Relaxed structures: monolayer GaTe on Ti(10-11)

The learned potential PET-MAD placed the sheet on the contact. DFT then relaxed the sheet and the contact's outer planes.

The sheet on a slab of the contact (Ga18Te18Ti64), relaxed in r2SCAN+rVV10:
100
Lattice="12.1915 0 0 -6.0958 10.5582 0 0 0 28.6904" pbc="T T F"
Ti 1.059 0.612 6.968
Ti 6.393 1.931 6.968
Ti -0.465 3.251 6.968
Ti 4.869 4.571 6.968
Ti -1.988 5.891 6.968
Ti 3.345 7.21 6.968
Ti -3.512 8.53 6.968
Ti 1.821 9.85 6.968
Ti 3.931 0.51 7.384
Ti 9.265 1.83 7.384
Ti 2.407 3.15 7.384
Ti 7.741 4.469 7.384
Ti 0.883 5.789 7.384
Ti 6.217 7.109 7.384
Ti -0.641 8.429 7.384
Ti 4.693 9.748 7.384
Ti 6.099 0.002 9.042
Ti -0.759 1.321 9.042
Ti 4.575 2.641 9.042
Ti -2.283 3.961 9.042
Ti 3.051 5.281 9.042
Ti -3.807 6.601 9.042
Ti 1.527 7.92 9.042
Ti -5.331 9.24 9.042
Ti 2.113 1.22 9.454
Ti 7.447 2.54 9.454
Ti 0.589 3.859 9.454
Ti 5.923 5.179 9.454
Ti -0.935 6.499 9.454
Ti 4.399 7.819 9.454
Ti -2.459 9.139 9.454
Ti 2.875 10.458 9.454
Ti 4.28 0.712 11.236
Ti 9.614 2.031 11.236
Ti 2.756 3.351 11.236
Ti 8.09 4.671 11.236
Ti 1.233 5.991 11.236
Ti 6.566 7.31 11.236
Ti -0.291 8.63 11.236
Ti 5.042 9.95 11.236
Ti 7.152 0.61 11.67
Ti 0.294 1.93 11.67
Ti 5.628 3.249 11.67
Ti -1.229 4.569 11.67
Ti 4.104 5.889 11.67
Ti -2.753 7.209 11.67
Ti 2.58 8.529 11.67
Ti -4.277 9.848 11.67
Ti 2.514 1.454 13.251
Ti 7.849 2.983 13.318
Ti 9.589 0.088 13.409
Ti 1.038 4.122 13.359
Ti 6.355 5.408 13.394
Ti 4.852 8.104 13.381
Ti -2.002 9.332 13.353
Ti -0.426 6.788 13.465
Ti 5.39 1.319 13.71
Ti -1.48 2.682 13.749
Ti -3.023 5.318 13.716
Ti 2.408 6.59 13.745
Ti -4.514 7.937 13.751
Ti 0.147 0.047 13.909
Ti 3.916 3.948 13.87
Ti 1.028 9.123 13.92
Te 7.67 1.032 15.23
Te 3.396 1.838 15.813
Te 3.377 8.542 15.767
Te -0.881 8.731 15.87
Te 1.225 5.215 16.027
Te -0.697 1.694 16.18
Te 5.444 5.043 16.216
Te -4.661 8.973 16.322
Te -2.804 5.002 16.429
Ga 3.384 6.36 17.413
Ga -0.791 6.52 17.42
Ga 5.242 9.871 17.371
Ga 1.446 2.821 17.468
Ga 7.39 6.518 17.466
Ga 4.866 0.554 17.716
Ga 7.33 0.976 17.848
Ga 5.771 3.11 18.084
Ga 8.262 3.349 18.271
Ga 5.415 10.246 19.796
Ga -2.461 10.544 19.783
Ga 1.544 3.164 19.946
Ga 3.449 6.716 19.9
Ga 7.502 6.685 19.935
Ga -0.625 6.8 19.869
Ga 1.465 10.531 20.074
Ga 9.476 3.279 20.318
Ga 5.523 3.374 20.478
Te -4.555 9.214 20.822
Te -0.565 1.993 21.128
Te 1.384 5.559 21.111
Te -0.568 9.145 21.122
Te 3.436 9.099 21.121
Te -2.611 5.746 21.327
Te 5.466 5.838 21.438
Te 3.416 2.084 21.495
Te 7.524 2.093 21.768

The sheet on a slab of the contact (Ga18Te18Ti80), relaxed in r2SCAN+rVV10:
116
Lattice="12.1915 0 0 -6.0958 10.5582 0 0 0 30.907" pbc="T T F"
Ti 8.212 1.222 6.97
Ti 1.354 2.541 6.97
Ti 6.688 3.861 6.97
Ti -0.17 5.181 6.97
Ti 5.164 6.501 6.97
Ti -1.694 7.82 6.97
Ti 3.64 9.14 6.97
Ti -3.218 10.46 6.97
Ti 11.083 1.12 7.385
Ti 4.226 2.44 7.385
Ti 9.559 3.759 7.385
Ti 2.702 5.079 7.385
Ti 8.036 6.399 7.385
Ti 1.178 7.719 7.385
Ti 6.512 9.039 7.385
Ti -0.346 10.358 7.385
Ti 1.059 0.612 9.037
Ti 6.393 1.931 9.037
Ti -0.465 3.251 9.037
Ti 4.869 4.571 9.037
Ti -1.988 5.891 9.037
Ti 3.345 7.21 9.037
Ti -3.512 8.53 9.037
Ti 1.821 9.85 9.037
Ti 3.931 0.51 9.461
Ti 9.265 1.83 9.461
Ti 2.407 3.15 9.461
Ti 7.741 4.469 9.461
Ti 0.883 5.789 9.461
Ti 6.217 7.109 9.461
Ti -0.641 8.429 9.461
Ti 4.693 9.748 9.461
Ti 6.099 0.002 11.222
Ti -0.759 1.321 11.222
Ti 4.575 2.641 11.222
Ti -2.283 3.961 11.222
Ti 3.051 5.281 11.222
Ti -3.807 6.601 11.222
Ti 1.527 7.92 11.222
Ti -5.331 9.24 11.222
Ti 2.113 1.22 11.656
Ti 7.447 2.54 11.656
Ti 0.589 3.859 11.656
Ti 5.923 5.179 11.656
Ti -0.935 6.499 11.656
Ti 4.399 7.819 11.656
Ti -2.459 9.139 11.656
Ti 2.875 10.458 11.656
Ti 4.28 0.712 13.408
Ti 9.614 2.031 13.408
Ti 2.756 3.351 13.408
Ti 8.09 4.671 13.408
Ti 1.233 5.991 13.408
Ti 6.566 7.31 13.408
Ti -0.291 8.63 13.408
Ti 5.042 9.95 13.408
Ti 7.152 0.61 13.859
Ti 0.294 1.93 13.859
Ti 5.628 3.249 13.859
Ti -1.229 4.569 13.859
Ti 4.104 5.889 13.859
Ti -2.753 7.209 13.859
Ti 2.58 8.529 13.859
Ti -4.277 9.848 13.859
Ti 2.515 1.453 15.424
Ti 7.841 2.982 15.496
Ti 1.033 4.122 15.532
Ti -1.992 9.32 15.528
Ti 9.588 0.084 15.584
Ti 6.348 5.405 15.57
Ti -0.422 6.78 15.639
Ti 4.839 8.11 15.562
Ti 5.375 1.3 15.884
Ti -1.494 2.678 15.93
Ti -3.038 5.311 15.898
Ti 2.406 6.571 15.932
Ti -4.529 7.933 15.926
Ti 3.911 3.93 16.049
Ti 0.14 0.044 16.092
Ti 1.024 9.101 16.106
Te 7.658 1.022 17.401
Te 3.37 1.821 17.992
Te 3.36 8.527 17.952
Te -0.893 8.724 18.053
Te 1.198 5.203 18.206
Te -0.72 1.677 18.363
Te 5.411 5.025 18.396
Te -4.68 8.953 18.503
Te -2.831 4.986 18.61
Ga 1.422 2.807 19.644
Ga 3.354 6.344 19.594
Ga -0.819 6.508 19.594
Ga 7.361 6.499 19.64
Ga 5.225 9.854 19.551
Ga 4.839 0.532 19.892
Ga 7.305 0.953 20.023
Ga 5.747 3.091 20.26
Ga 8.233 3.329 20.447
Ga -0.658 6.773 22.045
Ga 5.381 10.218 21.976
Ga -2.49 10.517 21.958
Ga 1.511 3.14 22.121
Ga 3.415 6.689 22.082
Ga 7.468 6.656 22.11
Ga 1.432 10.502 22.247
Ga 9.441 3.253 22.495
Ga 5.486 3.344 22.653
Te -4.586 9.186 22.996
Te -0.598 1.968 23.304
Te 1.349 5.532 23.29
Te -0.601 9.117 23.3
Te 3.402 9.072 23.301
Te -2.645 5.721 23.503
Te 5.433 5.809 23.614
Te 3.38 2.055 23.67
Te 7.489 2.066 23.942
